Relaxed structures from a DFT study of Cl2 adsorbed on β-Si3N4(0001) with 6.0 F and 6.0 NH per nm²

They can include metastable forms and reference structures, such as a clean host or a free molecule. Learned potentials proposed many of the starting structures, and made any amorphous part.

A slab (Cl2F9H27N60Si45), relaxed in r2SCAN+rVV10 with the first 60 atoms held:
143
Lattice="13.1581 0 0 -6.5791 11.3953 0 0 0 25" pbc="T T F"
H 10.907 0.976 5
H 6.859 1.361 5
H 1.971 1.461 5
H 4.328 4.775 5
H 0.28 5.159 5
H 8.55 5.26 5
H -2.251 8.573 5
H 6.859 8.957 5
H 1.971 9.058 5
H 4.546 1.866 5.36
H -0.657 2.727 5.36
H 9.268 3.005 5.359
H -2.033 5.664 5.36
H 5.922 6.525 5.36
H 2.689 6.803 5.359
H 4.546 9.463 5.36
H -0.657 10.323 5.36
H -3.89 10.602 5.359
N 8.772 0 6.197
Si 10.487 0.212 6.197
Si 7.731 1.379 6.197
Si 1.52 2.207 6.197
N -0.203 2.392 6.197
N 4.609 2.426 6.197
N 8.752 2.779 6.197
N 2.193 3.798 6.197
Si 3.908 4.011 6.197
Si 1.152 5.177 6.197
Si 8.099 6.006 6.197
N -1.97 6.225 6.197
N 6.376 6.191 6.197
N 2.173 6.577 6.197
N -4.386 7.597 6.197
Si -2.672 7.809 6.197
Si 7.731 8.975 6.197
Si 1.52 9.804 6.197
N -0.203 9.989 6.197
N 4.609 10.023 6.197
N -4.406 10.375 6.197
N 4.386 0 7.649
N 10.985 1.02 7.649
N 1.97 1.372 7.649
N 6.782 1.406 7.649
Si 5.059 1.591 7.649
Si -1.152 2.42 7.649
Si 9.251 3.586 7.649
N -2.193 3.799 7.649
N 4.406 4.818 7.649
N 0.203 5.205 7.649
N 8.549 5.171 7.649
Si -1.52 5.389 7.649
Si 5.427 6.218 7.649
Si 2.672 7.384 7.649
N 4.386 7.597 7.649
N -2.173 8.617 7.649
N 1.97 8.969 7.649
N 6.782 9.003 7.649
Si 5.059 9.188 7.649
Si -1.152 10.017 7.649
Si -3.908 11.183 7.649
N 8.772 -0.001 9.103
Si 10.488 0.202 9.092
Si 7.739 1.385 9.092
Si 1.51 2.211 9.092
N -0.219 2.387 9.104
N 4.62 2.416 9.104
N 8.755 2.794 9.104
N 2.193 3.798 9.105
Si 3.909 4.001 9.093
Si 1.16 5.184 9.093
Si 8.089 6.01 9.092
N -1.958 6.215 9.104
N 6.36 6.186 9.104
N 2.176 6.593 9.104
N -4.386 7.598 9.104
Si -2.669 7.799 9.092
Si 7.738 8.983 9.093
Si 1.51 9.807 9.093
N -0.218 9.983 9.104
N 4.621 10.013 9.104
N -4.404 10.392 9.104
N 10.949 1.029 10.536
N 1.994 1.397 10.537
N 6.793 1.37 10.535
N 4.368 4.829 10.536
N 0.214 5.17 10.537
N 8.574 5.198 10.536
N -2.208 8.625 10.537
N 1.993 8.995 10.537
N 6.793 8.971 10.537
Si 5.077 1.589 10.57
Si -1.165 2.407 10.569
Si 9.243 3.602 10.57
Si -1.502 5.388 10.571
Si 5.416 6.205 10.571
Si 2.665 7.401 10.571
Si 5.077 9.187 10.571
Si -1.162 10.003 10.571
Si -3.913 11.198 10.571
N 4.386 0 10.672
N -2.194 3.799 10.671
N 4.386 7.598 10.674
N -0.144 2.357 11.943
N 4.614 2.501 11.941
N 8.687 2.744 11.944
N 6.438 6.151 11.945
N -1.966 6.299 11.946
N 2.109 6.541 11.946
N -0.142 9.953 11.947
N 4.613 10.098 11.946
N -4.467 10.339 11.947
Si 10.464 0.231 11.981
Si 7.727 1.35 11.979
Si 1.542 2.22 11.978
Si 3.888 4.027 11.982
Si 1.148 5.148 11.982
Si 8.125 6.016 11.981
Si -2.693 7.827 11.982
Si 7.728 8.947 11.982
Si 1.545 9.815 11.982
N 8.772 0 12.133
N 2.194 3.797 12.136
N -4.386 7.596 12.134
H 4.675 1.994 12.817
H -0.609 2.596 12.81
H 9.123 3.03 12.812
H -1.939 5.776 12.812
H 5.971 6.386 12.813
H 2.551 6.824 12.812
H 4.636 9.574 12.812
H -0.607 10.207 12.81
H -3.998 10.599 12.806
F 10.923 1.074 13.254
F 6.767 1.329 13.252
F 2.017 1.394 13.262
F 4.347 4.869 13.255
F 0.188 5.124 13.255
F 8.625 5.196 13.254
F -2.235 8.669 13.255
F 6.768 8.925 13.255
F 2.047 8.996 13.254
Cl 4.001 1.398 15.204
Cl 5.604 1.424 16.388

A slab (Cl2F9H27N60Si45), relaxed in r2SCAN+rVV10 with the first 60 atoms held:
143
Lattice="13.1581 0 0 -6.5791 11.3953 0 0 0 25" pbc="T T F"
H 10.907 0.976 5
H 6.859 1.361 5
H 1.971 1.461 5
H 4.328 4.775 5
H 0.28 5.159 5
H 8.55 5.26 5
H -2.251 8.573 5
H 6.859 8.957 5
H 1.971 9.058 5
H 4.546 1.866 5.36
H -0.657 2.727 5.36
H 9.268 3.005 5.359
H -2.033 5.664 5.36
H 5.922 6.525 5.36
H 2.689 6.803 5.359
H 4.546 9.463 5.36
H -0.657 10.323 5.36
H -3.89 10.602 5.359
N 8.772 0 6.197
Si 10.487 0.212 6.197
Si 7.731 1.379 6.197
Si 1.52 2.207 6.197
N -0.203 2.392 6.197
N 4.609 2.426 6.197
N 8.752 2.779 6.197
N 2.193 3.798 6.197
Si 3.908 4.011 6.197
Si 1.152 5.177 6.197
Si 8.099 6.006 6.197
N -1.97 6.225 6.197
N 6.376 6.191 6.197
N 2.173 6.577 6.197
N -4.386 7.597 6.197
Si -2.672 7.809 6.197
Si 7.731 8.975 6.197
Si 1.52 9.804 6.197
N -0.203 9.989 6.197
N 4.609 10.023 6.197
N -4.406 10.375 6.197
N 4.386 0 7.649
N 10.985 1.02 7.649
N 1.97 1.372 7.649
N 6.782 1.406 7.649
Si 5.059 1.591 7.649
Si -1.152 2.42 7.649
Si 9.251 3.586 7.649
N -2.193 3.799 7.649
N 4.406 4.818 7.649
N 0.203 5.205 7.649
N 8.549 5.171 7.649
Si -1.52 5.389 7.649
Si 5.427 6.218 7.649
Si 2.672 7.384 7.649
N 4.386 7.597 7.649
N -2.173 8.617 7.649
N 1.97 8.969 7.649
N 6.782 9.003 7.649
Si 5.059 9.188 7.649
Si -1.152 10.017 7.649
Si -3.908 11.183 7.649
N 8.771 0 9.103
Si 10.488 0.202 9.092
Si 7.738 1.385 9.092
Si 1.51 2.211 9.092
N -0.218 2.387 9.103
N 4.621 2.416 9.104
N 8.755 2.794 9.104
N 2.193 3.799 9.104
Si 3.909 4.001 9.093
Si 1.159 5.184 9.093
Si 8.089 6.009 9.092
N -1.958 6.214 9.104
N 6.361 6.185 9.104
N 2.176 6.592 9.104
N -4.386 7.597 9.104
Si -2.669 7.799 9.092
Si 7.739 8.982 9.092
Si 1.51 9.808 9.092
N -0.218 9.983 9.104
N 4.621 10.013 9.104
N -4.403 10.391 9.104
N 10.948 1.03 10.534
N 1.999 1.4 10.534
N 6.793 1.372 10.536
N 4.369 4.828 10.536
N 0.213 5.17 10.538
N 8.575 5.197 10.536
N -2.208 8.625 10.536
N 1.996 8.996 10.535
N 6.793 8.967 10.536
Si 5.076 1.589 10.571
Si -1.161 2.405 10.569
Si 9.244 3.601 10.571
Si -1.504 5.387 10.571
Si 5.417 6.205 10.571
Si 2.666 7.401 10.569
Si 5.077 9.187 10.571
Si -1.162 10.003 10.571
Si -3.913 11.199 10.57
N 4.387 0 10.673
N -2.193 3.798 10.673
N 4.387 7.598 10.673
N -0.139 2.348 11.94
N 4.612 2.502 11.945
N 8.687 2.743 11.945
N 6.439 6.15 11.945
N -1.97 6.298 11.945
N 2.11 6.543 11.944
N -0.139 9.949 11.945
N 4.613 10.1 11.945
N -4.471 10.34 11.944
Si 10.464 0.233 11.981
Si 7.726 1.35 11.981
Si 1.547 2.217 11.98
Si 3.884 4.029 11.982
Si 1.149 5.151 11.981
Si 8.126 6.016 11.98
Si -2.695 7.828 11.981
Si 7.726 8.947 11.981
Si 1.548 9.815 11.981
N 8.773 0 12.132
N 2.191 3.799 12.136
N -4.387 7.597 12.133
H 4.636 1.978 12.811
H -0.599 2.573 12.814
H 9.131 3.024 12.811
H -1.958 5.771 12.81
H 5.972 6.38 12.813
H 2.546 6.831 12.811
H 4.648 9.581 12.814
H -0.605 10.185 12.812
H -4.044 10.634 12.813
F 2.059 1.392 13.246
F 10.923 1.076 13.253
F 6.767 1.327 13.254
F 4.344 4.872 13.255
F 0.195 5.146 13.262
F 8.626 5.197 13.254
F -2.234 8.669 13.255
F 6.769 8.928 13.256
F 2.047 8.995 13.254
Cl -0.031 2.988 15.301
Cl -0.118 1.113 15.965
